Relaxed crystal structures

Si3N4 (P-43m), relaxed in r2SCAN:
{"group": "P-43m", "cell": {"a": 4.101}, "sites": [["Si", "3c", 0, 0.5, 0.5], ["N", "4e", 0.2611, 0.2611, 0.2611]]}

Be2AsN3 (Imm2), relaxed in r2SCAN:
{"group": "Imm2", "cell": {"a": 2.906, "b": 8.696, "c": 4.071}, "sites": [["As", "2a", 0, 0, 0], ["Be", "4d", 0, 0.3261, 0.0246], ["N", "2b", 0, 0.5, 0.7779], ["N", "4d", 0, 0.1698, 0.7625]]}
